Relaxed structures: Fm-3m Pt(111) on P42/nmc HfO2(100)

11 cells of Pt(111) on 4 of HfO2(100), with [2-31] along [010]; the film is strained by +3.8% and −4.1% in the plane and +0.2% along its normal. The learned potential PET-MAD placed the film on the substrate, for up to three pairs of terminations. DFT then relaxed up to 6 Å on each side of the interface, with the rest of the substrate held and the rest of the film rigid, and the same atoms of each slab alone.

The interface (Hf44O88Pt66), relaxed in r2SCAN+rVV10:
198
Lattice="7.1284 0 0 0 10.3046 0 0 0 44.8" pbc="T T F"
O 1.782 0.911 6.541
O 5.346 0.911 6.541
O 1.782 6.063 6.541
O 5.346 6.063 6.541
O 1.781 3.343 6.606
O 5.345 3.343 6.606
O 1.781 8.495 6.606
O 5.345 8.495 6.606
Hf -0.001 2.046 6.881
Hf 3.564 2.046 6.881
Hf -0.001 7.199 6.881
Hf 3.564 7.199 6.881
Hf 1.782 4.676 8.145
Hf 5.347 4.676 8.145
Hf 1.782 9.829 8.145
Hf 5.347 9.829 8.145
O 0.001 0.693 8.393
O 3.565 0.693 8.393
O 3.563 3.313 8.44
O 7.128 3.313 8.44
O 0.001 5.846 8.393
O 3.565 5.846 8.393
O 3.563 8.465 8.44
O 7.128 8.465 8.44
O 1.781 4.135 10.206
O 5.345 4.135 10.206
O 1.781 9.288 10.206
O 5.345 9.288 10.206
O 1.783 1.568 10.362
O 5.347 1.568 10.362
Hf 0.002 2.522 10.372
Hf 3.566 2.522 10.372
O 1.783 6.72 10.362
O 5.347 6.72 10.362
Hf 0.002 7.675 10.372
Hf 3.566 7.675 10.372
Hf 1.782 0 12.045
Hf 5.346 0 12.045
O 0 1.038 12.045
O 3.564 1.038 12.045
O 0 3.615 12.045
O 3.564 3.615 12.045
Hf 1.782 5.152 12.045
Hf 5.346 5.152 12.045
O 0 6.191 12.045
O 3.564 6.191 12.045
O 0 8.767 12.045
O 3.564 8.767 12.045
O 1.782 1.538 13.827
O 5.346 1.538 13.827
Hf 0 2.576 13.827
Hf 3.564 2.576 13.827
O 1.782 4.114 13.827
O 5.346 4.114 13.827
O 1.782 6.69 13.827
O 5.346 6.69 13.827
Hf 0 7.729 13.827
Hf 3.564 7.729 13.827
O 1.782 9.266 13.827
O 5.346 9.266 13.827
Hf 1.782 0 15.609
Hf 5.346 0 15.609
O 0 1.038 15.609
O 3.564 1.038 15.609
O 0 3.615 15.609
O 3.564 3.615 15.609
Hf 1.782 5.152 15.609
Hf 5.346 5.152 15.609
O 0 6.191 15.609
O 3.564 6.191 15.609
O 0 8.767 15.609
O 3.564 8.767 15.609
O 1.782 1.538 17.392
O 5.346 1.538 17.392
Hf 0 2.576 17.392
Hf 3.564 2.576 17.392
O 1.782 4.114 17.392
O 5.346 4.114 17.392
O 1.782 6.69 17.392
O 5.346 6.69 17.392
Hf 0 7.729 17.392
Hf 3.564 7.729 17.392
O 1.782 9.266 17.392
O 5.346 9.266 17.392
Hf 1.782 0 19.174
Hf 5.346 0 19.174
O 0 1.038 19.174
O 3.564 1.038 19.174
O 0 3.615 19.174
O 3.564 3.615 19.174
Hf 1.782 5.152 19.174
Hf 5.346 5.152 19.174
O 0 6.191 19.174
O 3.564 6.191 19.174
O 0 8.767 19.174
O 3.564 8.767 19.174
O 5.345 1.634 20.776
O 5.34 6.775 20.797
Hf 3.545 2.526 20.907
Hf 0.009 7.67 20.899
Hf 3.55 7.735 20.939
O 1.816 9.265 20.911
O 1.767 1.503 21.045
Hf 7.126 2.602 20.951
O 1.753 4.12 20.961
O 5.479 4.172 21.04
O 5.246 9.288 21.003
O 1.788 6.645 21.062
O 3.687 1.006 22.723
O 6.94 1.004 22.687
O 3.549 3.59 22.673
O 3.731 6.157 22.744
O 0.104 8.745 22.652
O 7.015 6.154 22.792
O 3.311 8.747 22.843
Hf 1.725 10.237 22.793
O 0.184 3.6 22.898
Hf 1.843 5.079 22.86
Hf 5.303 10.082 22.862
Hf 5.385 4.917 22.957
O 1.756 1.538 24.151
O 1.798 6.664 24.314
O 5.335 8.721 24.309
Hf 7 2.236 24.411
Hf 3.571 2.377 24.377
Hf 3.678 7.475 24.425
Hf 7.113 7.619 24.385
O 5.358 3.575 24.524
O 5.354 1.024 24.72
O 2.391 4.104 24.726
O 1.245 9.323 24.716
O 5.307 6.247 24.754
Pt 1.323 9.861 26.72
Pt 5.822 0.53 26.819
Pt 2.589 4.279 26.774
Pt 4.646 6.124 26.825
Pt 5.212 3.376 26.87
Pt 2.02 7.03 26.885
Pt 3.897 8.967 26.927
Pt 3.218 1.473 26.997
Pt 0.663 2.416 26.965
Pt 0.049 5.212 26.995
Pt 6.547 7.996 27.061
Pt 0.316 0.746 29.078
Pt 4.177 4.55 29.088
Pt 3.573 7.33 29.142
Pt 4.834 1.74 29.183
Pt 2.231 2.71 29.219
Pt 6.763 3.602 29.225
Pt 1.603 5.468 29.197
Pt 0.988 8.27 29.219
Pt 5.459 9.275 29.183
Pt 2.866 10.162 29.174
Pt 6.144 6.417 29.257
Pt 4.44 0.173 31.424
Pt 1.848 1.097 31.4
Pt 6.405 2.006 31.408
Pt 3.815 2.97 31.424
Pt 1.207 3.906 31.437
Pt 5.737 4.836 31.426
Pt 3.18 5.766 31.385
Pt 5.1 7.676 31.413
Pt 2.525 8.582 31.421
Pt 7.052 9.528 31.403
Pt 0.576 6.709 31.463
Pt 6.007 0.471 33.652
Pt 3.415 1.407 33.652
Pt 0.823 2.344 33.652
Pt 5.359 3.281 33.652
Pt 2.767 4.218 33.652
Pt 0.175 5.154 33.652
Pt 4.711 6.091 33.652
Pt 2.119 7.028 33.652
Pt 6.655 7.965 33.652
Pt 4.063 8.902 33.652
Pt 1.471 9.838 33.652
Pt 0.446 0.793 35.899
Pt 4.982 1.73 35.899
Pt 2.39 2.667 35.899
Pt 6.926 3.604 35.899
Pt 4.334 4.541 35.899
Pt 1.742 5.477 35.899
Pt 6.278 6.414 35.899
Pt 3.686 7.351 35.899
Pt 1.094 8.288 35.899
Pt 5.63 9.225 35.899
Pt 3.038 10.161 35.899
Pt 4.607 0.185 38.181
Pt 2.015 1.121 38.181
Pt 6.551 2.058 38.181
Pt 3.959 2.995 38.181
Pt 1.367 3.932 38.181
Pt 5.903 4.869 38.181
Pt 3.311 5.805 38.181
Pt 0.719 6.742 38.181
Pt 5.255 7.679 38.181
Pt 2.663 8.616 38.181
Pt 0.071 9.553 38.181

The strained slab of Fm-3m Pt(111) alone (Pt66), relaxed in r2SCAN+rVV10:
66
Lattice="7.1284 0 0 0 10.3046 0 0 0 25.6" pbc="T T F"
Pt 5.847 0.464 7.211
Pt 3.255 1.4 7.211
Pt 0.663 2.337 7.211
Pt 5.199 3.274 7.211
Pt 2.606 4.211 7.211
Pt 0.015 5.148 7.211
Pt 4.552 6.083 7.211
Pt 1.96 7.02 7.211
Pt 6.495 7.957 7.211
Pt 3.903 8.895 7.211
Pt 1.311 9.831 7.211
Pt 0.301 0.787 9.477
Pt 4.838 1.724 9.477
Pt 2.245 2.661 9.477
Pt 6.781 3.598 9.477
Pt 4.189 4.535 9.477
Pt 1.597 5.471 9.477
Pt 6.134 6.408 9.478
Pt 3.541 7.345 9.477
Pt 0.949 8.282 9.477
Pt 5.486 9.219 9.477
Pt 2.893 10.155 9.477
Pt 4.459 0.164 11.701
Pt 1.867 1.101 11.701
Pt 6.403 2.037 11.701
Pt 3.811 2.974 11.701
Pt 1.218 3.911 11.701
Pt 5.755 4.848 11.701
Pt 3.163 5.785 11.701
Pt 0.571 6.721 11.701
Pt 5.107 7.658 11.701
Pt 2.515 8.595 11.701
Pt 7.051 9.531 11.701
Pt 6.023 0.478 13.925
Pt 3.431 1.415 13.925
Pt 0.839 2.351 13.925
Pt 5.375 3.288 13.925
Pt 2.783 4.225 13.925
Pt 0.19 5.162 13.925
Pt 4.727 6.099 13.925
Pt 2.135 7.035 13.925
Pt 6.671 7.972 13.925
Pt 4.079 8.909 13.925
Pt 1.486 9.846 13.925
Pt 0.461 0.801 16.172
Pt 4.998 1.738 16.172
Pt 2.405 2.675 16.172
Pt 6.942 3.611 16.172
Pt 4.35 4.548 16.172
Pt 1.757 5.485 16.172
Pt 6.294 6.422 16.172
Pt 3.702 7.358 16.172
Pt 1.109 8.295 16.172
Pt 5.646 9.232 16.172
Pt 3.054 10.169 16.172
Pt 4.623 0.192 18.453
Pt 2.031 1.129 18.453
Pt 6.567 2.066 18.453
Pt 3.975 3.002 18.453
Pt 1.383 3.939 18.453
Pt 5.919 4.876 18.453
Pt 3.327 5.813 18.453
Pt 0.735 6.75 18.453
Pt 5.271 7.686 18.453
Pt 2.679 8.623 18.453
Pt 0.087 9.56 18.453
